Relaxed structures from a DFT study of the reaction O-H* + Sn(NMe2)4 → O-Sn(NMe2)3* + HNMe2 (first ligand exchange) on amorphous SiO2 with 4.1 OH per nm²

They can include metastable forms and reference structures, such as a clean host or a free molecule. Learned potentials proposed many of the starting structures, and made any amorphous part.

A slab (C8H36N4O60Si29Sn), relaxed in r2SCAN+rVV10 with the first 34 atoms held:
138
Lattice="12.0481 0 0 -0.1842 12.0409 0 0 0 30" pbc="T T F"
H 6.495 8.504 6
H 1.397 2.37 6.221
H 5.891 4.253 6.189
H 11.44 11.547 6.235
O 0.269 11.591 6.618
O 0.771 2.226 6.933
O 8.161 3.645 7.092
H 10.633 4.226 7.212
Si 6.606 3.958 7.436
Si 6.571 8.685 7.449
Si 0.771 0.764 7.654
O 7.192 10.182 7.744
H 2.94 4.14 7.884
Si 9.444 3.98 8.027
O 5.941 2.668 8.148
O 7.549 7.546 8.092
O 5.076 8.57 8.086
O 2.237 0.405 8.21
O 6.488 5.182 8.481
O 9.145 0.083 8.704
O 11.695 0.874 8.784
O 9.067 5.368 8.81
O 3.884 10.753 8.875
O 9.703 2.679 8.951
Si 7.654 6.183 8.968
Si 7.948 10.878 9.001
Si 3.326 0.06 9.346
Si 10.2 1.178 9.301
Si 4.285 9.267 9.312
O 8.806 9.659 9.647
O 2.968 8.441 9.835
O 6.863 11.426 10.101
O 5.329 9.28 10.562
O 2.308 11.819 10.685
Si 3.028 4.298 9.333
O 3.036 5.894 9.472
O 4.467 1.164 9.66
Si 5.37 2.507 9.66
O 4.393 3.741 9.997
O 1.817 3.609 10.161
O 7.318 6.402 10.54
Si 2.848 7.025 10.578
O 6.56 2.603 10.76
O 10.374 1.106 10.9
Si 9.193 9.458 11.214
O 1.4 6.787 11.274
O 11.733 3.304 11.54
O 10.677 9.99 11.5
O 4.117 7.044 11.605
Si 1.297 3.327 11.67
O 9.012 7.935 11.693
Si 7.119 11.475 11.718
O 9.054 3.173 11.787
Si 10.472 2.369 11.919
Si 4.969 8.412 11.915
O 8.005 0.843 12.01
Si 7.624 2.407 11.968
Si 7.667 7.069 11.968
Si 1.994 0.293 12.129
O 8.16 10.32 12.095
O 1.95 1.93 12.218
O 0.324 11.791 12.345
O 6.408 7.979 12.481
O 1.7 4.586 12.656
Si 1.161 6.134 12.744
Si 11.41 10.591 12.806
O 5.897 11.342 12.776
O 4.003 9.279 12.875
O 7.94 6.048 13.187
O 2.749 11.646 13.263
O 10.787 1.839 13.401
O 7.042 2.74 13.429
H 5.02 4.612 13.369
O 11.713 6.17 13.357
O 0.237 9.344 13.363
O 1.973 7.186 13.709
O 10.368 11.251 13.87
Si 3.38 10.316 13.952
H 3.756 5.517 14.23
H 4.13 2.581 14.322
C 4.774 5.138 14.294
H 5.462 5.973 14.418
Si 1.171 8.473 14.358
Si 5.989 11.32 14.438
Si 10.311 0.722 14.468
Si 8.264 6.484 14.745
O 9.713 7.234 14.718
O 8.784 1.097 14.807
Si 7.396 1.952 14.854
Si 11.189 6.617 14.861
O 2.297 9.51 14.876
O 4.547 10.772 14.949
O 6.269 0.783 14.994
H 7.187 9.443 14.956
O 7.183 10.418 15.012
O 7.19 7.596 15.242
C 3.957 3.056 15.29
H 2.927 3.4 15.345
N 4.892 4.2 15.432
O 0.172 7.771 15.426
H 5.864 3.782 15.462
O 8.368 5.231 15.736
H 3.899 7.331 15.718
O 11.257 0.898 15.777
H 7.905 4.283 15.777
O 11.202 5.361 15.875
O 7.257 3.051 15.977
H 10.309 5.011 16.036
H 6.552 7.31 15.98
H 4.151 2.328 16.076
H 2.224 5.362 16.182
H 11.356 0.134 16.345
H 4.584 8.794 16.424
C 4.276 7.768 16.644
H 1.184 4.31 17.145
N 5.442 7.015 17.135
C 1.915 5.124 17.204
H 3.453 7.808 17.37
Sn 4.943 5.029 17.456
H 1.389 6.007 17.59
N 3.05 4.756 18.029
H 6.298 8.696 18.039
H 6.241 2.017 18.206
H 8.048 3.606 18.171
C 6 7.681 18.32
H 7.78 5.29 18.619
H 6.887 7.156 18.673
N 6.069 4.057 18.803
H 4.663 2.481 18.891
C 7.513 4.262 18.864
C 5.741 2.64 18.958
H 5.281 7.756 19.146
C 2.697 4.531 19.416
H 2.002 3.685 19.506
H 7.849 4.055 19.887
H 2.204 5.409 19.858
H 6.067 2.311 19.952
H 3.583 4.308 20.012

A slab (C8H36N4O60Si29Sn), relaxed in r2SCAN+rVV10 with the first 34 atoms held:
138
Lattice="12.0481 0 0 -0.1842 12.0409 0 0 0 30" pbc="T T F"
H 6.495 8.504 6
H 1.397 2.37 6.221
H 5.891 4.253 6.189
H 11.44 11.547 6.235
O 0.269 11.591 6.618
O 0.771 2.226 6.933
O 8.161 3.645 7.092
H 10.633 4.226 7.212
Si 6.606 3.958 7.436
Si 6.571 8.685 7.449
Si 0.771 0.764 7.654
O 7.192 10.182 7.744
H 2.94 4.14 7.884
Si 9.444 3.98 8.027
O 5.941 2.668 8.148
O 7.549 7.546 8.092
O 5.076 8.57 8.086
O 2.237 0.405 8.21
O 6.488 5.182 8.481
O 9.145 0.083 8.704
O 11.695 0.874 8.784
O 9.067 5.368 8.81
O 3.884 10.753 8.875
O 9.703 2.679 8.951
Si 7.654 6.183 8.968
Si 7.948 10.878 9.001
Si 3.326 0.06 9.346
Si 10.2 1.178 9.301
Si 4.285 9.267 9.312
O 8.806 9.659 9.647
O 2.968 8.441 9.835
O 6.863 11.426 10.101
O 5.329 9.28 10.562
O 2.308 11.819 10.685
Si 3.016 4.293 9.33
O 3.03 5.889 9.46
O 4.475 1.16 9.663
Si 5.368 2.512 9.668
O 4.382 3.738 9.994
O 1.802 3.586 10.145
O 7.319 6.417 10.536
Si 2.851 7.019 10.571
O 6.542 2.626 10.797
O 10.37 1.107 10.903
Si 9.196 9.462 11.21
O 1.407 6.775 11.263
O 10.69 9.985 11.454
O 11.744 3.283 11.596
O 4.133 7.035 11.582
Si 1.314 3.322 11.67
O 9 7.953 11.709
Si 7.116 11.495 11.704
O 9.058 3.178 11.804
Si 10.467 2.359 11.935
Si 4.971 8.4 11.913
O 7.993 0.863 12.004
Si 7.619 2.431 11.997
Si 7.665 7.064 11.973
Si 2.008 0.287 12.137
O 8.176 10.352 12.103
O 1.957 1.921 12.226
O 0.333 11.784 12.371
O 6.411 7.979 12.501
O 1.749 4.583 12.623
Si 1.2 6.128 12.747
O 5.882 11.365 12.746
Si 11.438 10.546 12.768
O 4.001 9.275 12.861
O 7.963 6.02 13.159
O 0.256 9.306 13.313
O 2.772 11.643 13.265
O 10.737 1.787 13.422
O 11.765 6.137 13.372
O 7.099 2.734 13.5
O 2.01 7.208 13.672
O 10.341 11.158 13.821
Si 3.374 10.294 13.951
H 4.565 5.338 14.122
Si 1.184 8.453 14.341
Si 10.272 0.618 14.431
H 7.954 10.307 14.391
Si 5.952 11.298 14.397
Si 8.37 6.385 14.713
O 9.772 7.21 14.683
O 8.722 0.902 14.751
H 1.934 3.555 14.821
Si 7.392 1.854 14.859
H 0.324 2.824 14.929
H 4.183 3.817 14.94
Si 11.249 6.549 14.908
O 2.274 9.528 14.866
O 7.116 10.261 14.868
O 6.219 0.746 15.003
O 4.559 10.713 14.951
C 4.503 4.85 15.103
H 4.137 7.441 15.214
H 7.054 8.162 15.177
O 7.205 7.241 15.43
O 0.195 7.78 15.422
C 1.267 2.97 15.453
H 5.516 4.827 15.528
O 8.625 5.017 15.555
H 1.711 1.997 15.663
O 11.178 0.741 15.775
H 9.601 4.965 15.817
O 11.2 5.324 15.895
N 3.544 5.579 15.933
H 7.804 3.688 16.003
O 7.388 2.8 16.144
C 4.004 6.945 16.181
H 11.056 11.991 16.314
H 0.349 4.52 16.406
N 1.021 3.721 16.705
H 4.967 6.992 16.704
H 3.262 7.508 16.749
H 4.622 1.79 16.882
H 11.33 2.687 17.298
H 2.954 1.439 17.391
Sn 2.81 4.589 17.538
H 1.193 7.107 17.619
C 3.932 1.782 17.736
C 0.251 2.96 17.712
H 0.787 2.055 18
H 5.906 3.522 18.188
H 4.303 1.033 18.446
N 3.82 3.064 18.423
H 0.108 3.59 18.59
C 1.165 6.827 18.673
H 0.14 6.491 18.888
C 5.119 3.485 18.952
N 2.154 5.81 18.982
H 1.352 7.731 19.268
H 5.042 4.468 19.425
H 5.439 2.773 19.722
C 2.094 5.356 20.357
H 2.787 4.53 20.525
H 1.087 5.013 20.64
H 2.363 6.173 21.037

A slab (C8H36N4O60Si29Sn), relaxed in r2SCAN+rVV10 with the first 34 atoms held:
138
Lattice="12.0481 0 0 -0.1842 12.0409 0 0 0 30" pbc="T T F"
H 6.495 8.504 6
H 1.397 2.37 6.221
H 5.891 4.253 6.189
H 11.44 11.547 6.236
O 0.269 11.591 6.618
O 0.771 2.226 6.933
O 8.161 3.645 7.092
H 10.633 4.226 7.212
Si 6.606 3.958 7.436
Si 6.571 8.685 7.449
Si 0.771 0.764 7.654
O 7.192 10.182 7.744
H 2.94 4.14 7.884
Si 9.444 3.98 8.027
O 5.941 2.668 8.148
O 7.549 7.546 8.092
O 5.076 8.57 8.086
O 2.237 0.405 8.21
O 6.488 5.182 8.481
O 9.145 0.083 8.704
O 11.695 0.874 8.784
O 9.067 5.368 8.81
O 3.884 10.753 8.875
O 9.703 2.679 8.951
Si 7.654 6.183 8.968
Si 7.948 10.878 9.001
Si 3.326 0.06 9.346
Si 10.2 1.178 9.301
Si 4.285 9.267 9.312
O 8.806 9.659 9.647
O 2.968 8.441 9.835
O 6.863 11.426 10.101
O 5.329 9.28 10.562
O 2.308 11.819 10.685
Si 3.014 4.304 9.324
O 3.053 5.9 9.443
O 4.475 1.158 9.662
Si 5.363 2.514 9.667
O 4.367 3.732 9.994
O 1.78 3.636 10.14
O 7.315 6.424 10.533
Si 2.862 7.016 10.562
O 6.53 2.639 10.798
O 10.354 1.1 10.905
O 1.413 6.768 11.243
Si 9.186 9.479 11.221
O 10.663 10.026 11.515
O 11.727 3.263 11.578
O 4.135 7.032 11.582
Si 1.292 3.328 11.653
O 8.997 7.962 11.709
Si 7.101 11.498 11.708
O 9.043 3.181 11.799
Si 10.447 2.35 11.941
Si 4.967 8.4 11.911
O 7.968 0.87 12.004
Si 7.604 2.439 12
Si 7.659 7.078 11.965
Si 2.003 0.291 12.126
O 8.157 10.357 12.111
O 1.974 1.928 12.166
O 0.321 11.818 12.377
O 6.408 7.992 12.5
O 1.69 4.578 12.644
Si 1.16 6.133 12.719
O 5.864 11.367 12.748
Si 11.418 10.598 12.823
O 3.982 9.27 12.851
O 7.937 6.029 13.153
O 11.7 6.196 13.288
O 0.243 9.345 13.348
O 2.743 11.63 13.268
O 10.708 1.814 13.437
O 7.084 2.746 13.502
O 1.966 7.186 13.68
Si 3.355 10.277 13.947
O 10.39 11.234 13.921
Si 1.153 8.448 14.349
H 1.097 1.71 14.403
Si 5.926 11.312 14.401
Si 10.263 0.697 14.527
H 7.976 10.43 14.585
O 8.672 0.886 14.739
Si 8.3 6.407 14.71
O 9.712 7.22 14.689
H 2.544 2.622 14.844
Si 11.192 6.554 14.831
Si 7.361 1.855 14.858
O 2.277 9.487 14.878
O 7.079 10.281 14.905
O 4.535 10.71 14.946
O 6.167 0.766 14.997
H 0.912 3.333 15.047
C 1.504 2.416 15.127
H 6.988 8.182 15.164
H 3.09 5.151 15.291
O 7.129 7.26 15.42
O 0.15 7.747 15.408
O 8.539 5.047 15.573
H 9.524 4.934 15.731
O 11.155 5.261 15.739
H 1.551 11.883 15.925
O 10.962 0.887 15.953
H 7.736 3.698 15.999
O 7.361 2.796 16.15
H 11.865 1.252 16.179
H 3.218 0.745 16.273
H 4.787 3.67 16.316
C 2.909 5.598 16.278
H 1.868 5.924 16.317
H 3.541 6.491 16.349
N 1.373 1.833 16.472
C 2.174 0.604 16.578
H 11.759 4.802 16.92
C 4.596 4.187 17.265
H 5.297 5.027 17.321
N 3.227 4.697 17.385
H 2.15 0.216 17.597
H 10.805 2.727 17.638
Sn 1.838 3.304 17.837
N 0.008 4.41 17.924
H 4.833 3.497 18.078
C 10.925 3.551 18.342
H 10.009 4.146 18.337
H 0.96 6.214 18.467
C 0.142 5.583 18.812
H 11.263 6.159 18.783
H 11.095 3.162 19.348
H 0.701 1.022 19.443
N 2.014 2.644 19.722
H 0.34 5.261 19.836
H 2.285 0.562 20.094
C 1.508 1.34 20.106
H 3.462 4.082 20.216
H 3.965 2.414 20.551
C 3.11 3.106 20.554
H 1.103 1.381 21.125
H 2.773 3.209 21.593

A slab (C8H36N4O60Si29Sn), relaxed in r2SCAN+rVV10 with the first 34 atoms held:
138
Lattice="12.0481 0 0 -0.1842 12.0409 0 0 0 30" pbc="T T F"
H 6.495 8.504 6
H 1.397 2.37 6.221
H 5.891 4.253 6.189
H 11.44 11.547 6.236
O 0.269 11.59 6.618
O 0.771 2.226 6.933
O 8.161 3.645 7.092
H 10.634 4.226 7.212
Si 6.606 3.958 7.436
Si 6.571 8.685 7.449
Si 0.771 0.764 7.654
O 7.192 10.182 7.744
H 2.94 4.14 7.884
Si 9.444 3.98 8.027
O 5.941 2.668 8.148
O 7.549 7.546 8.092
O 5.076 8.57 8.086
O 2.237 0.405 8.21
O 6.488 5.182 8.481
O 9.145 0.083 8.704
O 11.695 0.874 8.784
O 9.067 5.368 8.81
O 3.884 10.753 8.875
O 9.703 2.679 8.951
Si 7.654 6.183 8.968
Si 7.948 10.878 9
Si 3.326 0.06 9.346
Si 10.2 1.178 9.301
Si 4.285 9.267 9.312
O 8.806 9.659 9.647
O 2.968 8.441 9.835
O 6.863 11.426 10.101
O 5.329 9.28 10.562
O 2.308 11.819 10.685
Si 3.01 4.284 9.328
O 2.991 5.878 9.474
O 4.472 1.163 9.661
Si 5.366 2.514 9.669
O 4.381 3.744 9.991
O 1.799 3.553 10.128
O 7.317 6.417 10.535
Si 2.842 7.022 10.571
O 6.531 2.618 10.808
O 10.35 1.091 10.902
Si 9.198 9.465 11.212
O 1.389 6.82 11.267
O 10.689 9.977 11.487
Si 1.294 3.302 11.648
O 11.727 3.267 11.562
O 4.127 7.028 11.575
O 8.998 7.953 11.712
Si 7.108 11.484 11.705
O 9.043 3.171 11.787
Si 10.451 2.347 11.931
Si 4.961 8.396 11.909
O 7.963 0.855 12.046
Si 7.609 2.428 12.01
Si 7.657 7.074 11.967
Si 2.005 0.277 12.142
O 8.175 10.35 12.1
O 1.945 1.914 12.226
O 0.333 11.772 12.375
O 6.403 7.982 12.497
O 1.712 4.591 12.58
Si 1.172 6.133 12.724
O 5.865 11.317 12.73
Si 11.414 10.565 12.807
O 3.972 9.256 12.851
O 7.952 6.034 13.161
O 2.763 11.623 13.272
O 10.72 1.807 13.418
O 11.729 6.126 13.355
O 0.219 9.312 13.376
O 7.113 2.755 13.517
O 1.971 7.174 13.702
O 10.324 11.21 13.835
Si 3.367 10.273 13.956
Si 1.166 8.446 14.368
Si 5.953 11.27 14.38
Si 10.304 0.666 14.496
H 8.004 10.372 14.478
H 1.748 3.71 14.632
Si 8.296 6.404 14.72
O 9.741 7.156 14.746
O 8.752 0.978 14.845
Si 7.374 1.856 14.871
Si 11.231 6.546 14.877
O 2.283 9.491 14.885
O 7.129 10.252 14.866
O 4.567 10.679 14.944
O 6.225 0.722 14.959
H 7.028 8.224 15.16
H 0.877 2.344 15.352
O 7.153 7.297 15.411
O 0.179 7.732 15.438
C 1.628 3.114 15.536
O 8.468 5.03 15.582
H 2.591 2.632 15.744
O 11.25 0.704 15.779
H 9.409 4.879 15.815
O 11.191 5.273 15.854
H 7.587 3.696 16.047
H 2.327 5.638 15.958
O 7.252 2.781 16.172
H 0.015 4.713 16.194
H 2.851 0.38 16.621
H 11.102 1.264 16.622
N 1.203 3.997 16.644
C 2.229 5.032 16.865
H 3.214 4.601 17.082
H 1.212 0 17.162
C 2.228 0.193 17.508
H 10.236 3.809 17.606
H 1.944 5.689 17.686
H 9.069 2.502 17.84
H 4.242 1.945 17.938
H 2.424 11.322 17.984
N 11.086 1.933 18.072
C 10.01 2.924 18.204
Sn 0.913 2.778 18.325
N 2.269 1.298 18.461
H 9.9 0.29 18.615
C 3.633 1.667 18.811
H 11.637 0.049 18.852
C 10.828 0.775 18.935
H 0.068 5.573 18.948
H 9.865 3.241 19.246
H 4.13 0.816 19.293
H 3.638 2.502 19.515
N 1.084 3.999 19.921
H 10.715 1.056 19.991
C 0.298 5.22 19.956
H 11.391 5.092 20.487
H 0.855 6.017 20.467
H 1.844 2.49 21.172
C 1.295 3.432 21.239
H 0.353 3.238 21.776
H 1.887 4.121 21.856

A slab (C6H29N3O60Si29Sn), relaxed in r2SCAN+rVV10 with the first 34 atoms held:
128
Lattice="12.0481 0 0 -0.1842 12.0409 0 0 0 30" pbc="T T F"
H 6.495 8.504 6
H 1.397 2.37 6.221
H 5.891 4.253 6.189
H 11.44 11.547 6.235
O 0.269 11.591 6.618
O 0.771 2.226 6.933
O 8.161 3.645 7.092
H 10.633 4.226 7.212
Si 6.606 3.958 7.436
Si 6.571 8.685 7.449
Si 0.771 0.764 7.654
O 7.192 10.182 7.744
H 2.94 4.14 7.884
Si 9.444 3.98 8.027
O 5.941 2.668 8.148
O 7.549 7.546 8.092
O 5.076 8.57 8.086
O 2.237 0.405 8.21
O 6.488 5.182 8.481
O 9.145 0.083 8.704
O 11.695 0.874 8.784
O 9.067 5.368 8.81
O 3.884 10.753 8.875
O 9.703 2.679 8.951
Si 7.654 6.183 8.968
Si 7.948 10.878 9.001
Si 3.326 0.06 9.346
Si 10.2 1.178 9.301
Si 4.285 9.267 9.312
O 8.806 9.659 9.647
O 2.968 8.441 9.835
O 6.863 11.426 10.101
O 5.329 9.28 10.562
O 2.308 11.819 10.685
Si 3.019 4.293 9.327
O 3.021 5.888 9.459
O 4.472 1.163 9.66
Si 5.367 2.512 9.669
O 4.385 3.744 9.991
O 1.806 3.582 10.137
O 7.313 6.416 10.536
Si 2.85 7.019 10.567
O 6.527 2.616 10.812
O 10.347 1.094 10.902
Si 9.193 9.47 11.216
O 1.402 6.784 11.261
O 11.722 3.281 11.528
O 10.678 9.988 11.512
Si 1.288 3.309 11.649
O 4.128 7.031 11.582
O 8.995 7.955 11.709
Si 7.107 11.492 11.706
O 9.038 3.184 11.766
Si 10.448 2.367 11.91
Si 4.958 8.403 11.91
O 7.966 0.861 12.048
Si 7.611 2.434 12.01
Si 7.65 7.081 11.962
Si 2 0.278 12.139
O 8.169 10.354 12.102
O 1.935 1.913 12.209
O 0.329 11.774 12.373
O 6.402 7.993 12.494
O 1.693 4.572 12.617
Si 1.173 6.119 12.728
O 5.863 11.333 12.73
Si 11.407 10.58 12.827
O 3.973 9.265 12.852
O 7.935 6.05 13.169
O 11.706 6.157 13.315
O 2.756 11.627 13.274
O 10.725 1.847 13.401
O 0.203 9.322 13.4
O 7.134 2.768 13.521
O 1.963 7.183 13.687
O 10.341 11.241 13.872
Si 3.37 10.281 13.957
H 3.076 3.087 14.405
Si 1.17 8.448 14.364
Si 5.958 11.289 14.38
Si 10.342 0.716 14.498
H 8.023 10.429 14.53
Si 8.262 6.467 14.718
O 9.719 7.207 14.718
Si 11.199 6.577 14.822
O 8.787 1.006 14.856
Si 7.402 1.874 14.88
H 3.847 5.339 14.923
O 2.291 9.485 14.884
O 7.132 10.268 14.864
O 4.571 10.696 14.94
O 6.254 0.738 14.959
H 7.03 8.319 15.139
H 1.719 2.387 15.288
C 2.6 3.026 15.388
O 7.128 7.386 15.384
O 0.181 7.712 15.433
O 8.417 5.119 15.623
O 11.322 0.792 15.758
N 2.229 4.367 15.821
H 9.358 4.941 15.821
O 11.152 5.284 15.788
C 3.373 5.264 15.909
H 7.563 3.732 16.047
H 3.312 2.541 16.071
O 7.276 2.805 16.175
H 3.064 6.269 16.195
H 11.487 1.645 16.264
H 4.136 4.913 16.619
Sn 0.599 4.609 16.955
N 11.811 2.797 17.455
H 9.82 3.512 17.471
H 1.641 1.903 17.831
C 10.491 2.913 18.086
H 11.42 7.577 18.07
H 10.047 1.916 18.172
H 1.921 7.559 18.165
C 0.658 1.993 18.298
H 0.244 0.984 18.395
N 0.619 5.894 18.514
H 10.566 6.087 18.507
H 2.715 6.049 18.662
C 11.458 6.683 18.708
C 1.822 6.662 18.794
H 10.54 3.353 19.091
H 0.78 2.412 19.306
H 1.801 6.993 19.84
H 11.41 7.011 19.753

A slab (C6H29N3O60Si29Sn), relaxed in r2SCAN+rVV10 with the first 34 atoms held:
128
Lattice="12.0481 0 0 -0.1842 12.0409 0 0 0 30" pbc="T T F"
H 6.495 8.504 6
H 1.397 2.37 6.221
H 5.891 4.253 6.189
H 11.44 11.547 6.235
O 0.269 11.591 6.618
O 0.771 2.226 6.933
O 8.161 3.645 7.092
H 10.633 4.226 7.212
Si 6.606 3.958 7.436
Si 6.571 8.685 7.449
Si 0.771 0.764 7.654
O 7.192 10.182 7.744
H 2.94 4.14 7.884
Si 9.444 3.98 8.027
O 5.941 2.668 8.148
O 7.549 7.546 8.092
O 5.076 8.57 8.086
O 2.237 0.405 8.21
O 6.488 5.182 8.481
O 9.145 0.083 8.704
O 11.695 0.874 8.784
O 9.067 5.368 8.81
O 3.884 10.753 8.875
O 9.703 2.679 8.951
Si 7.654 6.183 8.968
Si 7.948 10.878 9.001
Si 3.326 0.06 9.346
Si 10.2 1.178 9.301
Si 4.285 9.267 9.312
O 8.806 9.659 9.647
O 2.968 8.441 9.835
O 6.863 11.426 10.101
O 5.329 9.28 10.562
O 2.308 11.819 10.685
Si 3.018 4.293 9.327
O 3.018 5.889 9.461
O 4.471 1.163 9.66
Si 5.367 2.513 9.669
O 4.385 3.745 9.99
O 1.805 3.583 10.138
O 7.313 6.416 10.535
Si 2.848 7.02 10.57
O 6.527 2.617 10.812
O 10.349 1.095 10.902
Si 9.194 9.471 11.216
O 1.402 6.785 11.266
O 11.722 3.283 11.532
O 10.679 9.989 11.509
O 4.128 7.031 11.582
Si 1.289 3.31 11.651
O 8.995 7.956 11.709
Si 7.108 11.492 11.706
O 9.039 3.183 11.768
Si 10.45 2.366 11.913
Si 4.959 8.403 11.911
O 7.967 0.861 12.046
Si 7.611 2.434 12.01
Si 7.651 7.081 11.962
Si 2.001 0.279 12.139
O 8.17 10.354 12.102
O 1.936 1.913 12.207
O 0.33 11.775 12.373
O 6.402 7.992 12.494
O 1.696 4.572 12.619
Si 1.174 6.118 12.734
O 5.864 11.332 12.73
Si 11.409 10.579 12.825
O 3.973 9.265 12.852
O 7.937 6.05 13.168
O 11.71 6.151 13.327
O 2.758 11.629 13.273
O 10.726 1.844 13.403
O 0.208 9.321 13.393
O 7.133 2.767 13.52
O 1.965 7.182 13.694
O 10.341 11.238 13.87
Si 3.371 10.283 13.957
H 3.052 3.029 14.401
Si 1.171 8.452 14.364
Si 5.959 11.289 14.381
Si 10.341 0.711 14.499
H 8.026 10.432 14.537
Si 8.264 6.466 14.718
O 9.72 7.205 14.721
Si 11.202 6.582 14.832
O 8.785 1.001 14.853
Si 7.402 1.872 14.879
H 3.825 5.298 14.889
O 2.291 9.489 14.883
O 7.133 10.268 14.865
O 4.573 10.694 14.939
O 6.253 0.737 14.96
H 7.031 8.317 15.141
H 1.719 2.333 15.323
C 2.6 2.975 15.397
O 7.129 7.383 15.384
O 0.18 7.723 15.433
O 8.417 5.116 15.622
O 11.317 0.784 15.761
N 2.236 4.317 15.83
H 9.356 4.944 15.831
O 11.158 5.298 15.81
C 3.376 5.22 15.887
H 7.563 3.73 16.046
H 3.33 2.497 16.066
O 7.278 2.803 16.175
H 3.069 6.223 16.183
H 11.481 1.635 16.273
H 4.158 4.873 16.577
Sn 0.606 4.588 16.953
H 9.806 3.502 17.436
N 11.797 2.786 17.454
H 1.617 1.885 17.861
C 10.473 2.923 18.075
H 11.716 7.693 18.139
H 10.027 1.93 18.19
C 0.631 1.988 18.318
H 2.178 7.382 18.333
H 0.21 0.984 18.425
H 10.676 6.289 18.434
N 0.69 5.855 18.518
H 2.784 5.759 18.721
C 11.618 6.764 18.716
C 1.962 6.456 18.886
H 10.516 3.397 19.065
H 0.747 2.421 19.32
H 11.552 7.029 19.778
H 1.949 6.706 19.954

A slab (C6H29N3O60Si29Sn), relaxed in r2SCAN+rVV10 with the first 34 atoms held:
128
Lattice="12.0481 0 0 -0.1842 12.0409 0 0 0 30" pbc="T T F"
H 6.495 8.504 6
H 1.397 2.37 6.221
H 5.891 4.253 6.189
H 11.44 11.547 6.235
O 0.269 11.591 6.618
O 0.771 2.226 6.933
O 8.161 3.645 7.092
H 10.633 4.226 7.212
Si 6.606 3.958 7.436
Si 6.571 8.685 7.449
Si 0.771 0.764 7.654
O 7.192 10.182 7.744
H 2.94 4.14 7.884
Si 9.444 3.98 8.027
O 5.941 2.668 8.148
O 7.549 7.546 8.092
O 5.076 8.57 8.086
O 2.237 0.405 8.21
O 6.488 5.182 8.481
O 9.145 0.083 8.704
O 11.695 0.874 8.784
O 9.067 5.368 8.81
O 3.884 10.753 8.875
O 9.703 2.679 8.951
Si 7.654 6.183 8.968
Si 7.948 10.878 9.001
Si 3.326 0.06 9.346
Si 10.2 1.178 9.301
Si 4.285 9.267 9.312
O 8.806 9.659 9.647
O 2.968 8.441 9.835
O 6.863 11.426 10.101
O 5.329 9.28 10.562
O 2.308 11.819 10.685
Si 3.015 4.295 9.328
O 3.011 5.89 9.467
O 4.471 1.164 9.66
Si 5.366 2.514 9.67
O 4.383 3.745 9.99
O 1.802 3.584 10.137
O 7.314 6.418 10.535
Si 2.847 7.022 10.576
O 6.526 2.619 10.813
O 10.349 1.095 10.902
Si 9.197 9.471 11.215
O 1.404 6.791 11.283
O 11.723 3.283 11.537
O 10.683 9.988 11.502
O 4.13 7.033 11.584
Si 1.29 3.311 11.651
O 8.997 7.956 11.709
Si 7.11 11.492 11.705
O 9.04 3.183 11.768
Si 10.45 2.365 11.913
Si 4.96 8.405 11.912
O 7.967 0.862 12.044
Si 7.612 2.435 12.01
Si 7.652 7.083 11.962
Si 2.003 0.281 12.138
O 8.174 10.356 12.101
O 1.94 1.915 12.203
O 0.33 11.781 12.37
O 6.405 7.997 12.494
O 1.701 4.571 12.62
Si 1.18 6.117 12.749
O 5.867 11.33 12.73
Si 11.417 10.576 12.816
O 3.973 9.268 12.851
O 7.935 6.047 13.165
O 11.717 6.137 13.349
O 2.761 11.633 13.271
O 10.725 1.839 13.403
O 0.228 9.322 13.371
O 7.138 2.765 13.523
O 1.967 7.177 13.714
O 10.347 11.228 13.863
Si 3.371 10.287 13.957
H 3.034 2.979 14.384
Si 1.174 8.458 14.367
Si 5.961 11.286 14.38
Si 10.342 0.7 14.492
H 8.025 10.421 14.531
Si 8.263 6.458 14.715
O 9.719 7.197 14.724
O 8.787 0.99 14.849
Si 11.207 6.592 14.846
Si 7.407 1.866 14.879
O 2.291 9.498 14.884
O 7.133 10.262 14.864
O 4.574 10.697 14.939
O 6.256 0.734 14.96
H 3.813 5.271 14.953
H 7.027 8.306 15.14
H 1.666 2.287 15.259
C 2.56 2.906 15.367
O 7.129 7.374 15.385
O 0.161 7.755 15.428
O 8.42 5.105 15.614
O 11.317 0.77 15.757
N 2.221 4.239 15.842
H 9.355 4.95 15.849
C 3.378 5.116 15.947
O 11.167 5.326 15.852
H 3.265 2.39 16.035
H 7.569 3.723 16.046
O 7.29 2.794 16.178
H 11.464 1.616 16.278
H 3.091 6.093 16.341
H 4.163 4.694 16.592
Sn 0.6 4.552 16.958
H 9.773 3.488 17.448
N 11.759 2.759 17.477
H 1.581 1.866 17.89
H 11.15 6.974 18.022
C 10.428 2.891 18.081
H 9.975 1.899 18.169
C 0.587 1.95 18.335
N 0.95 6.013 18.291
H 0.174 0.94 18.416
H 2.8 5.178 18.844
C 11.941 6.883 18.766
H 0.294 7.889 18.94
H 10.457 3.342 19.083
C 2.029 5.841 19.245
H 0.686 2.36 19.349
H 2.505 6.808 19.449
H 11.493 6.534 19.709
H 1.69 5.428 20.207
